Relaxed point defects in BeTe (F-43m)

Each is one defect in a periodic cell, named by the atoms that it adds and removes. Nearby atoms may have rearranged, and its site needn't be the most stable one. Unless it was free, the lattice is the bulk crystal's, which may come from another functional.

Sn in place of one Te atom (Be64SnTe63, charge -2), relaxed in r2SCAN:
128
Lattice="-11.3166 0 11.3166 0 11.3166 11.3166 -11.3166 11.3166 0" pbc="T T T"
Be -5.65 2.824 2.827
Be -8.489 5.664 2.827
Be -11.319 8.51 2.832
Be -14.121 11.312 2.833
Te -4.243 4.244 4.243
Te -7.074 7.077 4.243
Te -9.897 9.905 4.242
Te -12.737 12.74 4.249
Be -11.32 11.312 5.633
Be -8.49 2.824 5.667
Be -5.662 5.654 5.654
Be -8.516 8.494 5.65
Be -14.142 14.121 5.655
Te -7.074 4.244 7.074
Te -9.906 7.074 7.073
Te -4.244 7.074 7.073
Te -12.73 9.901 7.071
Te -7.074 9.904 7.069
Te -15.56 12.727 7.073
Te -9.903 12.732 7.065
Te -12.731 15.561 7.072
Be -11.315 2.826 8.519
Be -14.145 5.654 8.488
Be -8.514 5.65 8.493
Be -11.324 8.479 8.486
Be -5.662 8.49 8.491
Be -19.8 11.312 8.513
Be -14.148 11.304 8.484
Be -8.49 11.317 8.478
Be -16.978 14.121 8.491
Be -11.314 14.141 8.479
Be -14.142 16.971 8.492
Te -9.89 4.243 9.903
Te -12.727 7.065 9.906
Te -7.074 7.072 9.903
Te -15.561 9.901 9.903
Te -9.902 9.902 9.901
Te -4.241 9.904 9.903
Te -18.384 12.74 9.896
Te -12.732 12.73 9.901
Te -7.072 12.732 9.901
Te -15.561 15.561 9.903
Te -9.901 15.561 9.901
Te -12.73 18.393 9.903
Be -14.115 2.827 11.318
Be -11.315 5.624 11.318
Be -19.801 8.51 11.314
Be -14.146 8.479 11.309
Be -8.49 8.476 11.319
Be -17 11.312 11.313
Be -11.319 11.311 11.314
Be -5.649 11.317 11.319
Be -14.153 14.141 11.319
Be -8.485 14.145 11.314
Be -16.98 16.967 11.343
Be -11.314 16.98 11.319
Be -14.138 19.81 11.344
Be -22.575 11.365 11.375
Be -19.849 14.09 11.364
Te -12.731 4.244 12.743
Te -15.56 7.074 12.727
Te -9.902 7.065 12.731
Te -18.39 9.904 12.737
Te -12.732 9.902 12.731
Te -7.072 9.902 12.731
Sn -21.221 12.746 12.729
Te -15.568 12.732 12.729
Te -9.902 12.731 12.731
Te -4.236 12.732 12.732
Te -18.389 15.562 12.72
Te -12.732 15.561 12.733
Te -7.072 15.561 12.73
Te -15.56 18.39 12.734
Te -9.902 18.396 12.731
Te -12.732 21.219 12.726
Be -14.14 5.65 14.12
Be -16.982 8.493 14.118
Be -11.314 8.477 14.143
Be -14.155 11.317 14.143
Be -8.485 11.311 14.148
Be -19.863 11.369 14.085
Be -22.586 14.09 14.1
Be -17.004 14.144 14.146
Be -11.318 14.145 14.149
Be -19.804 16.942 14.146
Be -14.15 16.975 14.155
Be -16.973 19.797 14.154
Te -12.73 7.072 15.559
Te -15.563 9.904 15.56
Te -9.901 9.902 15.561
Te -18.395 12.724 15.555
Te -12.732 12.732 15.561
Te -7.072 12.73 15.561
Te -21.23 15.561 15.56
Te -15.565 15.557 15.559
Te -9.903 15.561 15.561
Te -18.393 18.383 15.557
Te -12.73 18.391 15.56
Te -15.559 21.218 15.559
Be -19.804 14.144 16.945
Be -14.141 8.49 16.971
Be -16.984 11.345 16.965
Be -11.314 11.317 16.984
Be -14.149 14.15 16.98
Be -22.607 16.967 16.969
Be -16.975 16.971 16.974
Be -11.325 16.974 16.981
Be -19.796 19.796 16.977
Be -14.146 19.801 16.976
Be -16.972 22.622 16.978
Te -12.731 9.904 18.392
Te -15.56 12.733 18.39
Te -9.901 12.731 18.397
Te -18.392 15.557 18.384
Te -12.728 15.557 18.396
Te -21.216 18.39 18.389
Te -15.561 18.389 18.389
Te -18.391 21.218 18.391
Be -14.136 11.344 19.814
Be -16.97 14.15 19.8
Be -19.795 16.975 19.799
Be -22.606 19.81 19.812
Be -16.974 19.801 19.804
Te -12.727 12.722 21.224
Te -15.555 15.557 21.221
Te -18.39 18.391 21.219
Te -21.224 21.22 21.218
Be -16.97 16.974 22.625

Sn in place of one Te atom (Be64SnTe63, atomic moments summing to 1.1 μB), relaxed in r2SCAN:
128
Lattice="-11.3166 0 11.3166 0 11.3166 11.3166 -11.3166 11.3166 0" pbc="T T T"
Be -5.659 5.661 0.001
Be -8.491 8.502 0.009
Be -5.657 2.826 2.829
Be -2.831 5.656 2.826
Be -11.307 8.502 2.826
Be -5.655 8.484 2.831
Be -0.061 2.879 2.878
Te -4.241 4.242 4.244
Te -7.073 7.068 4.243
Te -12.726 12.714 4.239
Te -9.889 9.902 4.253
Be -2.829 2.831 5.66
Be -11.316 5.661 5.656
Be -5.658 5.657 5.658
Be -8.486 8.483 5.663
Be -2.826 8.482 5.658
Be -11.303 11.304 5.663
Be -5.639 11.314 5.678
Be -8.473 14.135 5.669
Be -11.314 16.97 5.659
Te -7.072 4.242 7.076
Te -9.899 7.071 7.073
Te -4.242 7.068 7.074
Te -12.732 9.901 7.073
Te -7.07 9.899 7.078
Te -15.56 12.728 7.073
Te -9.899 12.729 7.076
Te -12.73 15.558 7.071
Be -5.657 2.831 8.487
Be -14.145 5.659 8.488
Be -8.491 5.656 8.485
Be -11.315 8.483 8.485
Be -5.659 8.482 8.49
Be -0.001 8.486 8.488
Be -14.143 11.313 8.49
Be -8.486 11.311 8.491
Be -2.845 11.317 8.471
Be -11.314 14.142 8.487
Be -5.657 14.14 8.487
Be -14.144 16.974 8.489
Be -8.486 16.977 8.49
Te -9.915 4.239 9.9
Te -12.729 7.074 9.905
Te -7.073 7.063 9.903
Te -15.56 9.902 9.901
Te -9.904 9.897 9.904
Te -4.245 9.9 9.9
Te -18.395 12.713 9.906
Te -12.731 12.733 9.902
Te -7.074 12.73 9.905
Te -15.561 15.559 9.902
Te -9.902 15.561 9.9
Te -12.729 18.387 9.904
Be -8.443 2.879 11.252
Be -11.313 5.662 11.32
Be -14.148 8.483 11.318
Be -8.484 8.484 11.314
Be -2.828 8.487 11.314
Be -16.971 11.305 11.331
Be -11.316 11.314 11.317
Be -5.66 11.311 11.316
Be -14.146 14.142 11.319
Be -8.488 14.146 11.317
Be -2.841 14.139 11.306
Be -16.974 16.969 11.319
Be -11.314 16.973 11.319
Te -12.731 4.237 12.718
Te -15.56 7.071 12.735
Te -9.901 7.077 12.732
Te -18.383 9.904 12.745
Te -12.729 9.897 12.729
Te -7.073 9.897 12.734
Sn -21.201 12.603 12.747
Te -15.557 12.729 12.734
Te -9.901 12.73 12.731
Te -4.247 12.729 12.73
Te -18.396 15.547 12.745
Te -12.733 15.561 12.731
Te -7.07 15.56 12.731
Te -15.56 18.388 12.729
Te -9.901 18.392 12.731
Te -12.727 21.231 12.722
Be -8.49 5.66 14.143
Be -11.318 8.484 14.149
Be -14.142 11.311 14.147
Be -8.487 11.314 14.146
Be -2.833 11.307 14.135
Be -11.316 14.146 14.145
Be -14.144 16.976 14.147
Be -8.489 16.972 14.145
Be -16.972 19.799 14.146
Be -19.744 11.353 14.212
Be -16.965 14.134 14.16
Te -12.73 7.064 15.56
Te -15.555 9.899 15.563
Te -9.899 9.897 15.559
Te -18.341 12.733 15.609
Te -12.728 12.73 15.559
Te -7.073 12.731 15.56
Te -21.205 15.548 15.556
Te -15.556 15.564 15.562
Te -9.902 15.559 15.563
Te -18.392 18.391 15.557
Te -12.727 18.395 15.555
Te -15.56 21.218 15.56
Be -11.317 11.31 16.973
Be -5.659 11.313 16.973
Be -14.146 14.14 16.976
Be -8.488 14.143 16.976
Be -16.975 16.975 16.974
Be -19.804 19.799 16.978
Be -14.143 19.801 16.973
Te -12.732 9.9 18.389
Te -15.559 12.727 18.391
Te -9.903 12.729 18.386
Te -18.387 15.565 18.394
Te -12.733 15.566 18.383
Te -21.221 18.388 18.39
Te -15.561 18.391 18.389
Te -18.388 21.218 18.388
Be -8.497 11.307 19.798
Be -11.327 14.14 19.79
Be -16.977 19.801 19.807
Te -12.775 12.742 21.173
Te -15.565 15.565 21.217
Te -18.394 18.395 21.224
Te -21.227 21.23 21.22
Be -11.377 11.369 22.567

Sn in place of one Te atom (Be64SnTe63, charge +2), relaxed in r2SCAN:
128
Lattice="-11.3166 0 11.3166 0 11.3166 11.3166 -11.3166 11.3166 0" pbc="T T T"
Be -5.669 5.664 0.004
Be -8.495 8.484 0.011
Be -8.486 5.655 2.83
Be -2.852 5.682 2.848
Be -11.304 8.486 2.822
Be -5.64 8.474 2.864
Be -8.342 11.323 2.98
Be -0.271 3.119 3.096
Te -4.247 4.245 4.238
Te -7.07 7.069 4.247
Te -12.72 12.693 4.233
Te -9.894 9.903 4.254
Be -11.312 5.665 5.647
Be -2.851 2.869 5.68
Be -5.653 5.664 5.663
Be -0.022 5.682 5.681
Be -14.143 8.494 5.655
Be -8.455 8.474 5.678
Be -2.83 8.484 5.658
Be -11.286 11.309 5.693
Be -5.625 11.306 5.692
Be -8.469 14.133 5.703
Te -7.079 4.245 7.069
Te -9.907 7.081 7.07
Te -4.244 7.077 7.073
Te -12.729 9.907 7.073
Te -7.069 9.905 7.08
Te -15.561 12.723 7.073
Te -9.897 12.736 7.086
Te -12.727 15.561 7.076
Be -5.638 2.869 8.465
Be -14.149 5.665 8.483
Be -8.47 5.683 8.464
Be -2.835 5.664 8.481
Be -16.978 8.493 8.49
Be -11.31 8.496 8.494
Be -5.659 8.484 8.487
Be -0.036 8.475 8.468
Be -14.136 11.321 8.498
Be -8.48 11.314 8.499
Be -2.865 11.307 8.451
Be -11.312 14.147 8.502
Be -5.663 14.145 8.492
Be -8.492 16.979 8.498
Te -9.942 4.247 9.891
Te -12.734 7.08 9.899
Te -7.079 7.075 9.906
Te -15.56 9.907 9.904
Te -9.901 9.909 9.904
Te -4.251 9.906 9.897
Te -18.404 12.691 9.915
Te -12.728 12.736 9.905
Te -7.074 12.738 9.903
Te -15.558 15.56 9.906
Te -9.901 15.566 9.905
Te -12.735 18.387 9.899
Be -8.229 3.114 11.05
Be -11.31 5.702 11.323
Be -5.636 5.683 11.293
Be -14.14 8.496 11.323
Be -8.486 8.503 11.315
Be -2.845 8.478 11.28
Be -16.942 11.309 11.347
Be -11.312 11.321 11.321
Be -5.67 11.315 11.31
Be -14.132 14.147 11.321
Be -8.49 14.146 11.319
Be -2.876 14.137 11.297
Be -11.317 16.972 11.316
Te -12.741 4.246 12.691
Te -15.564 7.081 12.726
Te -9.903 7.09 12.73
Te -18.382 9.904 12.739
Te -12.73 9.909 12.732
Te -7.075 9.909 12.729
Sn -21.207 12.284 12.724
Te -15.548 12.736 12.736
Te -9.902 12.736 12.731
Te -4.257 12.737 12.725
Te -12.729 15.566 12.732
Te -7.076 15.567 12.73
Te -15.557 18.399 12.736
Te -9.902 18.392 12.731
Te -12.732 21.229 12.724
Te -18.384 15.559 12.77
Be -8.496 5.701 14.137
Be -11.318 8.503 14.147
Be -5.665 8.497 14.139
Be -8.492 11.321 14.141
Be -2.862 11.312 14.116
Be -11.314 14.146 14.143
Be -5.672 14.148 14.141
Be -14.135 16.979 14.142
Be -14.134 11.314 14.153
Be -16.931 14.133 14.164
Te -12.727 7.075 15.555
Te -15.554 9.906 15.565
Te -9.904 9.909 15.558
Te -12.73 12.737 15.559
Te -7.076 12.736 15.557
Te -18.324 12.758 15.627
Te -21.181 15.561 15.568
Te -15.552 15.577 15.563
Te -9.903 15.567 15.557
Te -18.388 18.396 15.561
Te -12.727 18.407 15.554
Te -15.561 21.224 15.557
Be -8.494 8.496 16.967
Be -11.323 11.315 16.963
Be -5.668 11.321 16.964
Be -14.142 14.145 16.969
Be -8.492 14.147 16.96
Be -16.973 16.981 16.977
Te -12.736 9.906 18.382
Te -15.562 12.745 18.388
Te -9.908 12.737 18.376
Te -18.386 15.577 18.398
Te -12.736 15.579 18.377
Te -21.215 18.398 18.392
Te -15.561 18.404 18.388
Te -18.392 21.223 18.387
Be -8.517 11.31 19.768
Be -11.335 14.138 19.755
Te -12.802 12.764 21.145
Te -15.572 15.579 21.214
Te -18.396 18.406 21.223
Te -21.225 21.224 21.213
Be -11.467 11.337 22.473

Sn in place of one Te atom (Be64SnTe63, charge -1, atomic moments summing to 0.6 μB), relaxed in r2SCAN:
128
Lattice="-11.3166 0 11.3166 0 11.3166 11.3166 -11.3166 11.3166 0" pbc="T T T"
Be -11.313 11.313 0.019
Be -8.487 5.658 2.83
Be -11.318 8.495 2.832
Be -14.124 11.308 2.818
Be -8.509 11.316 2.831
Te -4.235 4.237 4.241
Te -7.068 7.066 4.248
Te -12.687 12.733 4.202
Te -9.892 9.879 4.26
Be -11.304 11.307 5.64
Be -14.125 14.127 5.639
Be -8.49 2.823 5.666
Be -5.656 5.646 5.66
Be -14.145 8.485 5.658
Be -8.498 8.476 5.664
Be -2.828 8.485 5.658
Be -16.973 11.311 5.662
Te -7.074 4.239 7.08
Te -9.907 7.07 7.077
Te -4.243 7.068 7.073
Te -12.732 9.909 7.068
Te -7.072 9.899 7.074
Te -15.56 12.731 7.073
Te -9.9 12.731 7.069
Te -12.729 15.554 7.065
Be -11.325 2.82 8.507
Be -8.502 5.657 8.49
Be -16.977 8.487 8.491
Be -11.322 8.488 8.483
Be -5.66 8.486 8.49
Be -19.815 11.314 8.515
Be -14.149 11.311 8.487
Be -8.486 11.313 8.483
Be -16.995 14.128 8.508
Be -11.314 14.139 8.484
Be -14.146 16.962 8.487
Te -9.911 4.263 9.897
Te -12.737 7.082 9.899
Te -7.073 7.073 9.903
Te -15.57 9.911 9.905
Te -9.903 9.903 9.901
Te -4.244 9.899 9.901
Te -18.433 12.745 9.946
Te -12.732 12.731 9.903
Te -7.073 12.73 9.903
Te -15.567 15.555 9.904
Te -9.901 15.559 9.902
Te -12.735 18.383 9.898
Be -11.321 5.664 11.308
Be -19.804 8.497 11.318
Be -14.153 8.49 11.313
Be -8.487 8.484 11.317
Be -17.001 11.314 11.329
Be -11.318 11.313 11.317
Be -5.652 11.313 11.317
Be -14.152 14.14 11.321
Be -8.485 14.143 11.316
Be -16.976 16.974 11.332
Be -11.317 16.975 11.318
Be -14.15 19.793 11.328
Be -8.561 2.899 11.39
Te -12.728 4.252 12.718
Te -15.556 7.07 12.728
Te -9.902 7.077 12.732
Te -18.385 9.889 12.745
Te -12.733 9.903 12.731
Te -7.072 9.903 12.733
Sn -21.197 12.623 12.708
Te -15.567 12.732 12.734
Te -9.902 12.731 12.732
Te -4.239 12.731 12.73
Te -18.385 15.579 12.741
Te -12.732 15.559 12.733
Te -7.072 15.559 12.731
Te -15.564 18.387 12.737
Te -9.902 18.389 12.732
Te -12.746 21.196 12.721
Be -11.261 2.889 14.096
Be -14.141 5.653 14.133
Be -16.974 8.481 14.136
Be -11.316 8.485 14.146
Be -14.152 11.315 14.147
Be -8.486 11.313 14.148
Be -11.318 14.143 14.149
Be -5.653 14.139 14.144
Be -16.993 14.137 14.155
Be -19.793 16.982 14.152
Be -14.149 16.971 14.153
Be -16.969 19.806 14.152
Te -12.729 7.071 15.559
Te -15.56 9.899 15.562
Te -9.901 9.903 15.563
Te -18.382 12.716 15.569
Te -12.732 12.73 15.561
Te -7.073 12.73 15.562
Te -21.204 15.57 15.56
Te -15.564 15.558 15.562
Te -9.903 15.559 15.562
Te -18.384 18.4 15.568
Te -12.732 18.387 15.562
Te -15.554 21.226 15.561
Be -16.974 11.33 16.977
Be -11.317 11.314 16.983
Be -19.792 14.134 16.962
Be -14.148 14.146 16.979
Be -22.619 16.97 16.971
Be -16.973 16.973 16.978
Be -11.322 16.97 16.98
Be -19.799 19.807 16.983
Te -12.733 9.899 18.39
Te -15.56 12.734 18.391
Te -9.904 12.731 18.397
Te -18.389 15.559 18.387
Te -12.732 15.558 18.395
Te -21.215 18.386 18.386
Te -15.561 18.394 18.391
Te -18.391 21.228 18.399
Be -14.146 11.33 19.805
Be -16.972 14.145 19.803
Be -19.799 16.971 19.803
Be -14.147 16.973 19.804
Be -22.622 19.796 19.803
Te -12.738 12.715 21.213
Te -15.556 15.558 21.219
Te -18.39 18.389 21.22
Te -21.231 21.203 21.212
Be -14.13 14.133 22.623
Be -16.972 16.971 22.629

Sn in place of one Te atom (Be64SnTe63, charge +1, atomic moments summing to 0.6 μB), relaxed in r2SCAN:
128
Lattice="-11.3166 0 11.3166 0 11.3166 11.3166 -11.3166 11.3166 0" pbc="T T T"
Be -5.667 5.655 0.01
Be -8.491 8.485 0.009
Be -8.489 5.66 2.832
Be -2.843 5.669 2.848
Be -11.311 8.494 2.83
Be -5.646 8.47 2.856
Be -8.405 11.325 2.936
Be -0.288 3.119 3.117
Te -4.251 4.246 4.247
Te -12.726 12.683 4.242
Te -7.074 7.07 4.253
Te -9.887 9.896 4.255
Be -2.846 2.851 5.676
Be -11.315 5.66 5.654
Be -5.664 5.659 5.67
Be -0.019 5.67 5.674
Be -14.144 8.487 5.658
Be -8.481 8.479 5.674
Be -2.834 8.486 5.666
Be -11.282 11.293 5.687
Be -5.64 11.307 5.687
Be -8.464 14.116 5.695
Te -7.08 4.24 7.078
Te -9.904 7.073 7.076
Te -4.242 7.067 7.074
Te -12.732 9.903 7.079
Te -7.069 9.894 7.084
Te -15.568 12.732 7.08
Te -9.899 12.729 7.089
Te -12.734 15.562 7.08
Be -5.661 2.852 8.491
Be -8.484 5.67 8.481
Be -2.839 5.66 8.495
Be -16.98 8.488 8.494
Be -11.311 8.486 8.494
Be -5.658 8.477 8.49
Be -0.027 8.471 8.477
Be -14.143 11.318 8.497
Be -8.481 11.307 8.496
Be -2.857 11.307 8.47
Be -11.316 14.143 8.499
Be -5.662 14.139 8.493
Be -8.495 16.972 8.498
Te -9.919 4.25 9.889
Te -12.736 7.076 9.903
Te -7.075 7.073 9.906
Te -15.561 9.904 9.907
Te -9.9 9.903 9.905
Te -4.252 9.895 9.902
Te -18.41 12.706 9.923
Te -12.73 12.733 9.908
Te -7.074 12.728 9.905
Te -15.565 15.557 9.911
Te -9.907 15.559 9.911
Te -12.738 18.388 9.906
Be -8.429 2.948 11.242
Be -11.3 5.683 11.308
Be -5.654 5.667 11.313
Be -14.143 8.491 11.325
Be -8.486 8.49 11.316
Be -2.839 8.483 11.311
Be -16.964 11.304 11.34
Be -11.314 11.315 11.321
Be -5.665 11.308 11.313
Be -14.144 14.142 11.324
Be -8.49 14.138 11.32
Be -2.864 14.12 11.296
Be -11.318 16.976 11.322
Sn -21.038 12.435 12.571
Te -12.737 4.238 12.692
Te -15.557 7.071 12.735
Te -9.904 7.08 12.733
Te -18.38 9.892 12.746
Te -12.73 9.906 12.737
Te -7.075 9.902 12.729
Te -15.561 12.732 12.738
Te -9.907 12.734 12.737
Te -4.257 12.731 12.729
Te -18.385 15.56 12.747
Te -12.731 15.563 12.73
Te -7.082 15.559 12.737
Te -15.562 18.391 12.733
Te -9.904 18.397 12.735
Te -12.731 21.221 12.721
Be -8.48 5.682 14.13
Be -11.318 8.492 14.148
Be -5.663 8.486 14.141
Be -8.491 11.315 14.144
Be -2.854 11.296 14.114
Be -5.668 14.143 14.147
Be -14.142 16.976 14.145
Be -14.146 11.313 14.152
Be -16.959 14.14 14.161
Be -11.32 14.146 14.15
Te -12.733 7.076 15.563
Te -15.558 9.9 15.566
Te -9.907 9.906 15.56
Te -18.342 12.737 15.607
Te -12.732 12.729 15.561
Te -7.077 12.733 15.56
Te -21.178 15.553 15.568
Te -15.556 15.568 15.563
Te -9.9 15.563 15.559
Te -18.391 18.392 15.564
Te -12.73 18.397 15.558
Te -15.564 21.218 15.559
Be -8.494 8.49 16.973
Be -11.321 11.313 16.975
Be -5.665 11.317 16.971
Be -14.145 14.142 16.974
Be -8.493 14.142 16.973
Be -16.973 16.974 16.978
Te -12.736 9.902 18.388
Te -15.562 12.736 18.391
Te -9.908 12.733 18.39
Te -18.39 15.569 18.399
Te -12.736 15.569 18.383
Te -21.221 18.388 18.388
Te -15.564 18.397 18.393
Te -18.394 21.222 18.39
Be -8.508 11.306 19.793
Be -11.332 14.143 19.786
Be -14.149 16.975 19.802
Te -12.778 12.741 21.17
Te -15.569 15.569 21.219
Te -18.395 18.392 21.225
Te -21.229 21.212 21.213
Be -11.417 11.337 22.543

Bi in place of one Te atom (Be27BiTe26, charge +1, atomic moments summing to 1.4 μB), relaxed in r2SCAN:
54
Lattice="-8.4875 0 8.4875 0 8.4875 8.4875 -8.4875 8.4875 0" pbc="T T T"
Be -5.655 5.657 0.009
Be -8.474 5.655 2.83
Be -2.828 5.66 2.841
Be -0.103 2.927 2.916
Be -5.554 8.472 2.938
Te -4.242 4.244 4.24
Te -7.065 7.073 4.249
Te -9.902 9.877 4.245
Be -2.827 2.853 5.655
Be -11.314 5.661 5.658
Be -5.644 5.658 5.656
Be -0.018 5.663 5.66
Be -8.469 8.478 5.674
Be -2.822 8.47 5.663
Be -5.649 11.305 5.675
Te -7.085 4.249 7.062
Te -9.894 7.072 7.076
Te -4.247 7.073 7.076
Te -12.724 9.876 7.067
Te -7.07 9.905 7.076
Te -9.897 12.73 7.075
Be -5.572 2.925 8.375
Be -8.478 5.665 8.495
Be -2.824 5.663 8.464
Be -11.297 8.477 8.503
Be -5.656 8.487 8.49
Be -8.478 11.311 8.495
Be -2.849 11.311 8.484
Te -9.91 4.245 9.886
Te -12.725 7.075 9.907
Te -7.07 7.079 9.899
Bi -15.532 9.804 9.924
Te -9.897 9.905 9.902
Te -4.246 9.906 9.903
Te -12.725 12.729 9.913
Te -7.07 12.74 9.9
Te -9.894 15.567 9.904
Be -5.665 5.664 11.306
Be -8.482 8.485 11.314
Be -2.845 8.48 11.304
Be -11.296 11.307 11.322
Be -5.661 11.314 11.311
Te -9.897 7.074 12.726
Te -7.071 9.905 12.726
Te -15.545 12.731 12.737
Te -9.902 12.744 12.728
Te -12.736 15.557 12.723
Te -12.684 9.917 12.772
Be -5.667 8.48 14.125
Be -8.486 11.313 14.122
Te -9.936 9.93 15.521
Te -12.732 12.742 15.557
Te -15.556 15.567 15.563
Be -8.595 8.481 16.857

Bi in place of one Te atom (Be64BiTe63, charge -1), relaxed in r2SCAN:
128
Lattice="-11.3166 0 11.3166 0 11.3166 11.3166 -11.3166 11.3166 0" pbc="T T T"
Be -11.311 11.318 0.005
Be -5.655 2.827 2.829
Be -8.488 5.66 2.828
Be -11.317 8.497 2.83
Be -14.133 11.315 2.83
Be -11.314 14.141 2.828
Te -4.244 4.245 4.243
Te -7.073 7.075 4.243
Te -9.898 9.898 4.249
Te -12.74 12.738 4.253
Be -11.317 11.315 5.647
Be -8.488 2.827 5.662
Be -5.66 5.656 5.656
Be -14.146 8.486 5.659
Be -8.501 8.488 5.657
Be -14.146 14.133 5.66
Te -7.073 4.245 7.072
Te -9.905 7.074 7.073
Te -4.243 7.074 7.072
Te -12.731 9.903 7.072
Te -7.073 9.904 7.072
Te -15.56 12.729 7.073
Te -9.902 12.732 7.07
Te -12.731 15.562 7.074
Be -11.315 2.828 8.501
Be -14.145 5.656 8.488
Be -8.5 5.657 8.488
Be -16.974 8.486 8.487
Be -11.32 8.484 8.487
Be -5.66 8.489 8.489
Be -19.802 11.315 8.499
Be -14.146 11.311 8.487
Be -8.488 11.316 8.484
Be -16.974 14.132 8.487
Be -11.315 14.143 8.484
Be -14.143 16.972 8.49
Te -9.896 4.251 9.896
Te -12.729 7.071 9.903
Te -7.072 7.075 9.901
Te -15.561 9.903 9.902
Te -9.902 9.903 9.902
Te -4.243 9.904 9.902
Te -18.38 12.738 9.893
Te -12.731 12.732 9.902
Te -7.073 12.733 9.902
Te -15.56 15.562 9.902
Te -9.901 15.561 9.901
Te -12.73 18.391 9.902
Be -14.132 2.828 11.318
Be -11.315 5.643 11.317
Be -19.802 8.498 11.316
Be -14.145 8.484 11.312
Be -8.488 8.482 11.318
Be -16.985 11.315 11.315
Be -11.317 11.314 11.316
Be -5.654 11.316 11.318
Be -19.804 14.141 11.318
Be -14.148 14.143 11.317
Be -8.486 14.145 11.316
Be -16.974 16.974 11.33
Be -11.315 16.976 11.318
Be -14.145 19.803 11.33
Te -12.737 4.252 12.737
Te -15.56 7.074 12.727
Te -9.902 7.072 12.731
Te -18.383 9.898 12.734
Te -12.731 9.904 12.731
Te -7.073 9.903 12.731
Bi -21.22 12.739 12.73
Te -15.562 12.733 12.73
Te -9.902 12.732 12.731
Te -4.241 12.733 12.732
Te -18.382 15.569 12.725
Te -12.731 15.561 12.732
Te -7.073 15.561 12.73
Te -15.56 18.391 12.734
Te -9.902 18.393 12.731
Te -12.738 21.213 12.727
Be -14.145 5.657 14.132
Be -16.975 8.487 14.132
Be -11.315 8.483 14.145
Be -19.809 11.32 14.14
Be -14.149 11.316 14.144
Be -8.486 11.314 14.147
Be -16.987 14.145 14.145
Be -11.317 14.145 14.147
Be -19.804 16.96 14.145
Be -14.147 16.974 14.151
Be -16.974 19.801 14.15
Te -12.731 7.075 15.56
Te -15.56 9.904 15.56
Te -9.901 9.903 15.56
Te -18.385 12.729 15.564
Te -12.731 12.733 15.56
Te -7.073 12.732 15.561
Te -21.224 15.569 15.567
Te -15.562 15.56 15.559
Te -9.902 15.561 15.56
Te -18.391 18.388 15.559
Te -12.731 18.391 15.561
Te -15.559 21.22 15.56
Be -14.143 8.489 16.973
Be -16.976 11.331 16.973
Be -11.315 11.316 16.978
Be -19.804 14.144 16.961
Be -14.146 14.149 16.977
Be -22.619 16.973 16.975
Be -16.975 16.973 16.975
Be -11.321 16.974 16.977
Be -19.799 19.801 16.976
Be -16.973 22.627 16.976
Te -12.73 9.905 18.39
Te -15.56 12.735 18.389
Te -9.901 12.732 18.392
Te -18.391 15.56 18.387
Te -12.73 15.56 18.392
Te -21.215 18.391 18.389
Te -15.561 18.39 18.389
Te -18.389 21.22 18.39
Be -14.143 11.331 19.807
Be -16.973 14.149 19.803
Be -19.799 16.974 19.802
Be -22.619 19.804 19.805
Te -12.735 12.729 21.215
Te -15.557 15.56 21.22
Te -18.389 18.391 21.219
Te -21.221 21.214 21.211
Be -16.972 16.974 22.629
